Relaxed structures from a DFT study of the Σ33 (714)[11-2] symmetric tilt grain boundary in rock-salt TiN

They can include metastable forms and reference structures, such as a clean host or a free molecule. Learned potentials proposed many of the starting structures, and made any amorphous part.

One form of the boundary (92 N and 92 Ti atoms), relaxed in r2SCAN:
184
Lattice="5.1833 0 0 0 14.0366 0 0 0 25.1359" pbc="T T T"
N 2.821 5.764 0.139
Ti 2.807 12.782 0.102
N 3.673 0.66 0.392
Ti 3.696 7.661 0.391
N 4.526 9.593 0.615
Ti 4.561 2.568 0.66
N 0.212 4.502 0.896
Ti 0.23 11.502 0.903
N 1.069 13.435 1.145
Ti 1.127 6.401 1.185
Ti 1.972 1.299 1.432
N 1.95 8.314 1.445
N 2.817 3.211 1.702
Ti 2.825 10.204 1.65
N 3.664 12.143 1.937
Ti 3.682 5.126 1.981
Ti 4.508 0.024 2.244
N 4.526 7.039 2.231
N 0.209 1.939 2.473
Ti 0.145 8.954 2.457
Ti 1.046 3.862 2.717
N 1.058 10.871 2.682
Ti 1.932 12.825 2.945
N 1.977 5.765 3.023
N 2.837 0.657 3.316
Ti 2.793 7.702 3.39
Ti 3.634 2.574 3.605
N 3.679 9.571 3.559
N 4.545 4.469 3.817
Ti 4.474 11.487 3.817
N 0.205 13.407 4.033
Ti 0.26 6.404 4.067
Ti 1.106 1.33 4.177
N 1.057 8.336 4.235
Ti 1.935 10.256 4.34
N 1.933 3.227 4.431
Ti 2.779 5.173 4.782
N 2.837 12.151 4.755
Ti 3.818 0.029 5.137
N 3.788 6.969 5.216
Ti 4.703 8.83 5.401
N 4.587 1.877 5.473
Ti 0.326 3.726 5.639
N 0.235 10.822 5.609
Ti 1.157 12.623 5.648
N 1.118 5.637 5.691
N 1.582 3.038 6.941
N 0.666 8.252 7.046
Ti 1.524 10.019 7.01
Ti 0.76 1.189 7.077
Ti 5.133 6.294 7.052
N 4.993 13.358 7.114
N 4.231 4.408 7.354
Ti 4.224 11.477 7.372
N 3.259 9.499 7.706
Ti 3.246 2.568 7.752
N 2.41 0.626 8.049
Ti 2.298 7.616 8.149
N 1.49 5.745 8.339
Ti 1.54 12.782 8.387
Ti 0.713 3.851 8.532
N 0.606 10.815 8.562
N 4.996 1.873 8.764
Ti 4.822 8.887 8.796
N 4.095 6.975 8.99
Ti 4.063 13.998 8.982
Ti 3.239 5.123 9.191
N 3.257 12.092 9.263
N 2.429 3.167 9.551
Ti 2.381 10.221 9.624
N 1.505 8.256 9.843
Ti 1.515 1.254 9.858
Ti 0.583 6.35 10.114
N 0.647 13.377 10.104
N 4.968 4.446 10.336
Ti 4.95 11.463 10.319
Ti 4.145 2.53 10.583
N 4.093 9.54 10.632
N 3.26 0.611 10.86
Ti 3.259 7.6 10.907
N 2.379 5.715 11.119
Ti 2.4 12.732 11.156
Ti 1.557 3.803 11.392
N 1.494 10.832 11.415
N 0.654 1.901 11.664
Ti 0.658 8.898 11.662
Ti 4.983 14.013 11.906
N 4.954 6.999 11.951
Ti 4.134 5.07 12.161
N 4.102 12.098 12.177
N 3.255 3.163 12.417
Ti 3.233 10.174 12.426
Ti 2.376 1.255 12.67
N 2.362 8.273 12.707
Ti 1.487 6.375 12.959
N 1.511 13.376 12.96
N 0.658 4.444 13.183
Ti 0.623 11.469 13.228
Ti 4.954 2.535 13.471
N 4.971 9.535 13.464
N 4.115 0.602 13.713
Ti 4.056 7.636 13.753
N 3.233 5.723 14.013
Ti 3.211 12.737 14
Ti 2.358 3.832 14.218
N 2.367 10.825 14.27
N 1.52 1.894 14.505
Ti 1.501 8.911 14.549
N 0.658 6.998 14.799
Ti 0.675 14.012 14.812
Ti 5.039 5.082 15.025
N 4.974 12.098 15.041
N 4.125 3.166 15.25
Ti 4.137 10.175 15.285
Ti 3.251 1.212 15.513
N 3.207 8.272 15.591
N 2.346 13.379 15.884
Ti 2.39 6.334 15.958
N 1.505 4.466 16.127
Ti 1.55 11.463 16.173
Ti 0.709 2.549 16.385
N 0.638 9.568 16.385
N 4.978 0.63 16.601
Ti 4.924 7.632 16.635
Ti 4.077 12.706 16.745
N 4.127 5.701 16.803
Ti 3.248 3.781 16.908
N 3.25 10.809 16.999
N 2.347 1.886 17.323
Ti 2.404 8.864 17.35
Ti 1.365 14.008 17.704
N 1.395 7.068 17.784
Ti 0.481 5.207 17.969
N 0.596 12.16 18.041
Ti 4.026 1.414 18.216
N 4.948 3.215 18.177
Ti 4.857 10.31 18.207
N 4.065 8.399 18.259
N 3.601 10.999 19.509
Ti 3.659 4.018 19.578
N 4.518 5.784 19.614
Ti 0.05 7.743 19.62
Ti 4.423 12.847 19.645
N 0.19 0.679 19.682
Ti 0.959 2.56 19.94
N 0.952 9.629 19.922
N 1.924 4.538 20.274
Ti 1.937 11.468 20.32
N 2.774 13.411 20.617
Ti 2.885 6.42 20.717
N 3.693 8.292 20.907
Ti 3.643 1.254 20.955
N 4.577 3.221 21.13
Ti 4.47 10.185 21.1
N 0.187 12.164 21.332
Ti 0.361 5.149 21.364
Ti 1.121 0.039 21.55
N 1.088 7.062 21.558
N 1.926 1.945 21.831
Ti 1.944 8.913 21.759
N 2.754 10.87 22.119
Ti 2.803 3.815 22.192
N 3.678 5.78 22.411
Ti 3.669 12.782 22.426
N 4.536 0.66 22.672
Ti 4.6 7.687 22.682
Ti 0.233 2.573 22.887
N 0.216 9.591 22.904
N 1.091 4.496 23.2
Ti 1.039 11.507 23.151
N 1.924 13.425 23.428
Ti 1.924 6.437 23.475
Ti 2.783 1.304 23.724
N 2.805 8.321 23.687
N 3.69 3.204 23.983
Ti 3.626 10.233 23.96
Ti 4.525 5.139 24.23
N 4.529 12.135 24.232
Ti 0.2 0.024 24.474
N 0.23 7.037 24.519
N 1.081 1.939 24.745
Ti 1.049 8.967 24.729
Ti 1.95 3.862 24.994
N 1.928 10.874 24.985

One form of the boundary (92 N and 92 Ti atoms), relaxed in r2SCAN:
184
Lattice="5.1833 0 0 0 14.0366 0 0 0 25.1723" pbc="T T T"
Ti 2.892 5.734 0.125
N 2.921 12.751 0.168
Ti 3.792 0.61 0.404
N 3.772 7.651 0.397
N 4.624 2.541 0.612
Ti 4.65 9.571 0.667
Ti 0.328 4.446 0.898
N 0.309 11.494 0.925
N 1.178 6.385 1.138
Ti 1.215 13.394 1.189
N 2.046 1.262 1.443
Ti 2.079 8.292 1.43
Ti 2.931 3.149 1.66
N 2.916 10.205 1.723
N 3.776 5.087 1.925
Ti 3.786 12.108 2.03
Ti 4.646 7.014 2.2
N 4.628 14.026 2.245
Ti 0.254 1.903 2.455
N 0.317 8.937 2.47
N 1.159 3.818 2.689
Ti 1.163 10.845 2.747
Ti 2.042 5.756 2.918
N 2.083 12.745 3.061
N 2.946 7.643 3.243
Ti 2.894 0.647 3.404
N 3.769 2.524 3.557
Ti 3.745 9.573 3.614
Ti 4.571 4.432 3.813
N 4.644 11.457 3.862
N 0.31 6.349 3.999
Ti 0.368 13.38 4.076
N 1.158 1.29 4.248
Ti 1.238 8.31 4.25
Ti 2.022 3.224 4.356
N 2.042 10.218 4.568
N 2.921 5.091 4.743
Ti 2.884 12.16 4.895
Ti 3.772 7.035 5.087
N 3.876 13.979 5.216
Ti 4.795 1.786 5.35
N 4.707 8.878 5.42
N 0.276 3.797 5.592
Ti 0.39 10.766 5.574
Ti 1.259 5.665 5.657
N 2.072 7.521 5.825
N 1.193 12.635 5.754
Ti 1.459 3.044 7.048
Ti 0.653 8.14 7.049
Ti 5.079 13.318 7.022
N 0.608 1.26 7.073
N 4.934 6.348 7.123
N 4.129 11.429 7.251
Ti 4.152 4.488 7.377
N 3.179 2.512 7.762
Ti 3.236 9.625 7.773
Ti 2.214 0.625 8.189
N 2.278 7.685 8.219
N 1.387 12.788 8.365
Ti 1.447 5.769 8.463
N 0.524 3.825 8.594
Ti 0.559 10.908 8.587
Ti 4.746 1.904 8.819
N 4.871 8.937 8.76
Ti 3.956 7.025 9.017
N 4.005 14.015 9.002
Ti 3.113 12.161 9.201
N 3.171 5.099 9.293
N 2.302 10.227 9.505
Ti 2.291 3.229 9.673
N 1.412 1.266 9.878
Ti 1.371 8.338 9.865
N 0.537 6.395 10.141
Ti 0.478 13.402 10.128
Ti 4.843 4.464 10.348
N 4.864 11.492 10.34
Ti 4.005 9.59 10.575
N 4 2.546 10.666
Ti 3.164 0.613 10.931
N 3.144 7.67 10.886
N 2.279 12.764 11.135
Ti 2.292 5.752 11.198
N 1.4 3.84 11.446
Ti 1.46 10.852 11.393
Ti 0.56 1.905 11.695
N 0.543 8.956 11.685
Ti 4.893 7.021 11.941
N 4.859 0.009 11.978
N 4.006 5.105 12.209
Ti 4.038 12.118 12.173
N 3.147 10.219 12.435
Ti 3.143 3.181 12.475
Ti 2.291 8.302 12.711
N 2.263 1.285 12.754
N 1.411 6.385 12.983
Ti 1.391 13.426 12.99
N 0.56 11.496 13.198
Ti 0.534 4.466 13.254
N 4.874 2.543 13.512
Ti 4.855 9.591 13.485
N 4.006 7.652 13.724
Ti 3.968 0.642 13.775
Ti 3.104 5.745 14.016
N 3.137 12.774 14.029
Ti 2.253 10.887 14.247
N 2.267 3.831 14.309
N 1.407 8.95 14.511
Ti 1.397 1.929 14.616
N 0.556 0.011 14.832
Ti 0.538 7.022 14.786
Ti 4.929 12.134 15.041
N 4.866 5.1 15.056
Ti 4.021 3.191 15.333
N 4.024 10.219 15.275
Ti 3.141 8.28 15.504
N 3.1 1.291 15.647
N 2.238 6.393 15.829
Ti 2.289 13.389 15.99
N 1.414 11.513 16.143
Ti 1.438 4.463 16.2
N 0.54 2.58 16.448
Ti 0.612 9.604 16.399
N 4.874 7.687 16.585
Ti 4.816 0.657 16.662
Ti 3.946 5.727 16.837
N 4.026 12.746 16.834
Ti 3.162 10.812 16.943
N 3.141 3.818 17.154
N 2.262 8.945 17.329
Ti 2.3 1.876 17.481
Ti 1.411 7.002 17.673
N 1.308 0.058 17.802
Ti 0.388 12.251 17.937
N 0.476 5.158 18.006
Ti 4.794 3.27 18.16
Ti 3.924 8.372 18.243
N 4.907 10.239 18.179
N 3.99 1.401 18.34
N 3.112 6.516 18.411
Ti 0.104 0.718 19.608
Ti 4.53 5.896 19.635
Ti 3.725 10.992 19.634
N 0.249 7.688 19.709
N 4.575 12.777 19.66
N 1.054 2.608 19.837
Ti 1.032 9.549 19.963
N 2.005 11.524 20.348
Ti 1.948 4.412 20.359
N 2.906 6.352 20.805
Ti 2.97 13.411 20.775
N 3.797 1.249 20.952
Ti 3.736 8.267 21.049
Ti 4.625 3.128 21.173
N 4.66 10.212 21.18
N 0.313 5.1 21.346
Ti 0.437 12.133 21.405
N 1.179 0.022 21.588
Ti 1.227 7.011 21.604
Ti 2.071 1.875 21.787
N 2.012 8.938 21.879
N 2.881 3.81 22.091
Ti 2.893 10.808 22.259
Ti 3.813 5.698 22.451
N 3.771 12.77 22.464
Ti 4.705 0.634 22.714
N 4.646 7.642 22.728
N 0.319 2.544 22.926
Ti 0.34 9.572 22.935
Ti 1.179 4.446 23.161
N 1.183 11.49 23.253
N 2.039 6.366 23.472
Ti 2.02 13.424 23.517
N 2.904 1.273 23.721
Ti 2.892 8.284 23.784
Ti 3.724 3.185 23.979
N 3.783 10.197 24.032
N 4.64 5.08 24.271
Ti 4.623 12.132 24.281
Ti 0.29 7.016 24.527
N 0.325 14.028 24.564
Ti 1.145 1.918 24.759
N 1.178 8.931 24.795
N 2.037 3.818 25.021
Ti 2.04 10.856 25.062

One form of the boundary (92 N and 92 Ti atoms), relaxed in r2SCAN:
184
Lattice="5.1833 0 0 0 14.0366 0 0 0 25.2135" pbc="T T T"
Ti 0.43 5.76 0.138
N 0.481 12.764 0.164
Ti 1.338 0.641 0.397
N 1.335 7.657 0.419
N 2.197 2.558 0.633
Ti 2.194 9.586 0.68
Ti 3.064 4.467 0.917
N 3.062 11.503 0.944
N 3.926 6.391 1.167
Ti 3.942 13.414 1.172
N 4.784 1.284 1.43
Ti 4.807 8.305 1.437
Ti 0.493 3.172 1.667
N 0.473 10.217 1.714
N 1.33 5.103 1.941
Ti 1.334 12.132 2.009
N 2.18 0.013 2.221
Ti 2.22 7.009 2.198
Ti 3.017 1.929 2.428
N 3.063 8.95 2.468
N 3.904 3.843 2.711
Ti 3.974 10.848 2.789
Ti 4.808 5.763 2.969
N 4.823 12.764 3.04
N 0.482 7.66 3.264
Ti 0.458 0.639 3.39
N 1.321 2.545 3.535
Ti 1.329 9.575 3.558
Ti 2.133 4.462 3.83
N 2.209 11.484 3.815
N 3.04 6.377 4.018
Ti 3.125 13.4 4.019
N 3.902 1.311 4.237
Ti 3.873 8.32 4.284
Ti 4.745 3.23 4.396
N 4.838 10.223 4.651
N 0.497 5.083 4.871
Ti 0.451 12.217 4.978
Ti 1.304 7.01 5.159
N 1.41 14.01 5.162
Ti 2.318 1.783 5.286
N 2.202 8.908 5.404
N 2.994 3.816 5.559
Ti 3.061 10.836 5.556
Ti 3.97 5.721 5.7
N 3.903 12.703 5.758
N 4.8 7.663 5.916
Ti 0.566 9.618 6.357
Ti 1.466 4.475 6.926
N 1.508 11.431 6.884
Ti 2.48 13.309 6.903
N 3.126 1.269 7.097
Ti 3.988 3.051 7.097
N 2.313 6.339 7.069
Ti 3.223 8.146 7.123
N 0.484 2.527 7.836
Ti 4.686 0.585 8.237
N 4.713 7.568 8.314
N 3.846 12.749 8.386
Ti 3.9 5.705 8.502
N 2.982 3.816 8.598
Ti 3.046 10.838 8.594
Ti 2.047 1.918 8.834
N 2.19 8.907 8.77
N 1.267 13.987 9.022
Ti 1.224 7.048 9.072
Ti 0.328 12.126 9.347
N 0.418 5.103 9.364
N 4.686 10.231 9.609
Ti 4.777 3.222 9.718
N 3.865 1.244 9.897
Ti 3.891 8.329 9.899
Ti 2.892 13.376 10.118
N 2.981 6.373 10.167
N 2.115 11.458 10.325
Ti 2.088 4.444 10.367
Ti 1.232 9.584 10.534
N 1.278 2.528 10.692
N 0.422 7.65 10.92
Ti 0.422 0.634 10.966
N 4.723 12.738 11.146
Ti 4.712 5.749 11.245
N 3.847 3.827 11.474
Ti 3.828 10.835 11.46
Ti 3.001 1.887 11.689
N 2.98 8.938 11.705
Ti 2.147 7.015 11.954
N 2.122 14.02 11.982
N 1.267 5.097 12.239
Ti 1.298 12.086 12.174
Ti 0.404 3.175 12.486
N 0.398 10.2 12.453
Ti 4.754 8.277 12.744
N 4.702 1.273 12.77
N 3.848 6.379 13.025
Ti 3.845 13.395 13.004
N 2.986 11.478 13.239
Ti 2.989 4.451 13.286
Ti 2.12 9.57 13.524
N 2.121 2.534 13.551
Ti 1.241 0.622 13.779
N 1.257 7.645 13.774
Ti 0.377 5.731 14.043
N 0.399 12.753 14.037
N 4.71 3.82 14.321
Ti 4.69 10.865 14.274
N 3.854 8.933 14.548
Ti 3.849 1.904 14.616
Ti 2.964 7.027 14.805
N 3.004 14.024 14.828
Ti 2.166 12.108 15.035
N 2.121 5.086 15.075
N 1.279 10.194 15.318
Ti 1.21 3.188 15.395
N 0.36 1.273 15.647
Ti 0.375 8.273 15.575
N 4.702 6.377 15.871
Ti 4.725 13.398 15.997
N 3.862 11.492 16.142
Ti 3.854 4.462 16.165
N 2.974 2.552 16.422
Ti 3.05 9.574 16.437
Ti 2.059 0.637 16.625
N 2.144 7.66 16.625
N 1.281 12.726 16.843
Ti 1.31 5.717 16.89
Ti 0.438 10.807 17.003
N 0.345 3.813 17.258
N 4.686 8.953 17.478
Ti 4.732 1.82 17.584
N 3.773 0.026 17.769
Ti 3.879 7.027 17.766
Ti 2.866 12.253 17.893
N 2.981 5.129 18.011
Ti 2.122 3.201 18.162
N 2.189 10.22 18.165
Ti 1.213 8.316 18.307
N 1.28 1.333 18.365
N 0.384 6.374 18.522
Ti 4.617 4.419 18.963
Ti 2.703 0.728 19.51
N 3.675 2.605 19.491
Ti 3.717 9.561 19.533
Ti 1.96 5.891 19.73
N 2.871 7.697 19.676
Ti 1.195 10.985 19.703
N 2.057 12.767 19.704
N 4.7 11.51 20.443
Ti 0.498 13.452 20.844
N 0.47 6.469 20.921
N 1.337 1.288 20.993
Ti 1.283 8.331 21.109
Ti 2.137 3.199 21.201
N 2.201 10.221 21.205
N 2.993 5.13 21.377
Ti 3.136 12.118 21.441
N 3.917 0.05 21.629
Ti 3.959 6.988 21.679
Ti 4.856 1.911 21.954
N 4.765 8.933 21.971
N 0.498 3.805 22.216
Ti 0.406 10.814 22.325
Ti 1.292 5.708 22.506
N 1.318 12.793 22.503
Ti 2.291 0.66 22.724
N 2.203 7.664 22.774
N 3.069 2.579 22.931
Ti 3.096 9.593 22.973
Ti 3.951 4.453 23.141
N 3.905 11.509 23.299
N 4.762 6.386 23.526
Ti 4.761 13.403 23.573
N 0.46 1.299 23.753
Ti 0.472 8.287 23.851
Ti 1.355 3.201 24.067
N 1.337 10.21 24.08
N 2.203 5.098 24.312
Ti 2.182 12.15 24.296
N 3.061 0.016 24.589
Ti 3.037 7.021 24.561
Ti 3.886 1.951 24.781
N 3.916 8.94 24.846
N 4.785 3.837 25.06
Ti 4.779 10.862 25.093

The cleaved cell (92 N and 92 Ti atoms, net moment 2.4 μB), relaxed in r2SCAN:
184
Lattice="5.1833 0 0 0 14.0366 0 0 0 38.1359" pbc="T T F"
N 1.551 2.923 7.033
Ti 1.549 9.923 7.094
N 0.729 8.177 7.204
Ti 0.781 1.165 7.392
N 5.043 13.357 7.467
Ti 5.091 6.346 7.654
N 4.172 4.494 7.757
Ti 4.186 11.582 7.81
N 3.213 9.544 7.928
Ti 3.186 2.72 7.99
N 2.366 0.61 8.242
Ti 2.312 7.655 8.399
N 1.491 5.743 8.512
Ti 0.684 3.807 8.563
Ti 1.474 12.766 8.554
N 0.638 10.798 8.675
N 4.977 1.893 8.945
Ti 4.854 8.938 8.941
Ti 4.027 14.031 9.21
N 4.125 6.996 9.255
Ti 3.191 5.127 9.465
N 3.271 12.098 9.494
N 2.396 3.18 9.757
Ti 2.348 10.232 9.786
Ti 1.516 1.268 10.087
N 1.518 8.27 10.077
N 0.671 13.369 10.308
Ti 0.613 6.337 10.372
Ti 5 11.438 10.54
N 4.983 4.443 10.564
Ti 4.167 2.523 10.773
N 4.107 9.547 10.83
N 3.266 0.62 11.082
Ti 3.316 7.6 11.084
Ti 2.442 12.725 11.324
N 2.39 5.723 11.368
Ti 1.565 3.799 11.609
N 1.519 10.829 11.631
N 0.657 1.902 11.88
Ti 0.69 8.897 11.906
Ti 5.001 14.006 12.135
N 4.969 7.002 12.18
Ti 4.128 5.076 12.417
N 4.118 12.093 12.386
N 3.262 3.162 12.632
Ti 3.249 10.18 12.656
Ti 2.383 1.256 12.88
N 2.392 8.269 12.917
Ti 1.499 6.375 13.171
N 1.526 13.373 13.165
N 0.67 4.442 13.403
Ti 0.628 11.478 13.436
Ti 4.95 2.538 13.679
N 4.985 9.539 13.674
N 4.128 0.597 13.923
Ti 4.061 7.645 13.978
N 3.245 5.72 14.24
Ti 3.214 12.739 14.215
Ti 2.356 3.829 14.459
N 2.38 10.821 14.481
N 1.531 1.89 14.716
Ti 1.5 8.919 14.774
N 0.665 6.999 15.014
Ti 0.687 14.014 15.036
Ti 5.056 5.078 15.25
N 4.987 12.098 15.251
N 4.136 3.162 15.466
Ti 4.168 10.167 15.498
Ti 3.271 1.205 15.725
N 3.219 8.272 15.81
N 2.359 13.379 16.096
Ti 2.415 6.323 16.154
N 1.515 4.464 16.357
Ti 1.571 11.458 16.38
Ti 0.717 2.543 16.601
N 0.652 9.568 16.613
N 4.989 0.626 16.82
Ti 4.943 7.629 16.864
N 4.14 5.699 17.024
Ti 4.091 12.707 16.961
Ti 3.254 3.776 17.128
N 3.264 10.808 17.21
N 2.361 1.881 17.533
Ti 2.409 8.855 17.557
Ti 1.38 14.001 17.912
N 1.41 7.066 17.994
Ti 0.489 5.207 18.184
N 0.606 12.158 18.257
Ti 4.04 1.414 18.434
N 4.962 3.212 18.4
Ti 4.854 10.313 18.415
N 4.076 8.399 18.473
N 3.605 10.999 19.727
Ti 3.665 4.018 19.795
N 4.523 5.784 19.829
N 0.199 0.677 19.902
Ti 0.044 7.746 19.858
Ti 4.427 12.849 19.866
N 0.953 9.634 20.148
Ti 0.964 2.555 20.174
N 1.929 4.534 20.499
Ti 1.938 11.463 20.549
N 2.78 13.409 20.847
Ti 2.881 6.416 20.934
N 3.694 8.292 21.123
Ti 3.641 1.251 21.176
N 4.577 3.22 21.35
Ti 4.477 10.191 21.31
N 0.188 12.163 21.546
Ti 0.361 5.147 21.58
Ti 1.12 0.036 21.774
N 1.086 7.064 21.765
N 1.929 1.945 22.048
Ti 1.956 8.905 21.995
N 2.756 10.87 22.34
Ti 2.811 3.814 22.42
N 3.679 5.778 22.629
Ti 3.686 12.775 22.655
N 4.542 0.659 22.896
Ti 4.607 7.681 22.897
Ti 0.244 2.57 23.1
N 0.213 9.592 23.127
N 1.091 4.493 23.424
Ti 1.031 11.517 23.36
Ti 1.915 6.437 23.667
N 1.927 13.419 23.66
Ti 2.779 1.304 23.931
N 2.801 8.321 23.895
N 3.689 3.199 24.206
Ti 3.619 10.243 24.172
Ti 4.512 5.14 24.447
N 4.532 12.137 24.463
Ti 0.188 0.034 24.699
N 0.228 7.039 24.735
N 1.082 1.937 24.972
Ti 1.052 8.972 24.958
Ti 1.938 3.866 25.232
N 1.936 10.871 25.217
N 2.82 5.763 25.5
Ti 2.805 12.777 25.475
Ti 3.675 7.672 25.715
N 3.672 0.655 25.752
Ti 4.552 2.57 26.003
N 4.519 9.599 25.959
Ti 0.235 11.499 26.244
N 0.209 4.504 26.25
Ti 1.115 6.401 26.527
N 1.069 13.43 26.509
Ti 1.992 1.291 26.814
N 1.941 8.322 26.77
N 2.815 3.222 27.049
Ti 2.859 10.199 27.059
N 3.656 12.146 27.309
Ti 3.713 5.122 27.364
Ti 4.544 0.003 27.597
N 4.531 7.041 27.572
N 0.219 1.935 27.826
Ti 0.162 8.937 27.761
Ti 1.065 3.867 28.046
N 1.066 10.868 28.063
Ti 1.9 12.832 28.348
N 1.944 5.781 28.378
N 2.818 0.662 28.646
Ti 2.744 7.724 28.674
Ti 3.579 2.594 28.928
N 3.676 9.594 28.882
N 4.527 4.492 29.187
Ti 4.403 11.536 29.199
N 0.189 13.397 29.459
Ti 1.023 1.331 29.577
Ti 0.234 6.404 29.573
N 1.038 8.342 29.624
Ti 1.861 10.254 29.739
N 1.914 3.21 29.891
Ti 2.736 5.313 30.143
N 2.761 12.143 30.21
Ti 3.737 0.145 30.327
N 3.722 7.091 30.378
Ti 4.638 8.942 30.484
N 4.594 1.918 30.671
Ti 0.329 3.765 30.744
N 0.277 10.776 30.933
Ti 1.094 12.522 31.043
N 1.099 5.52 31.103
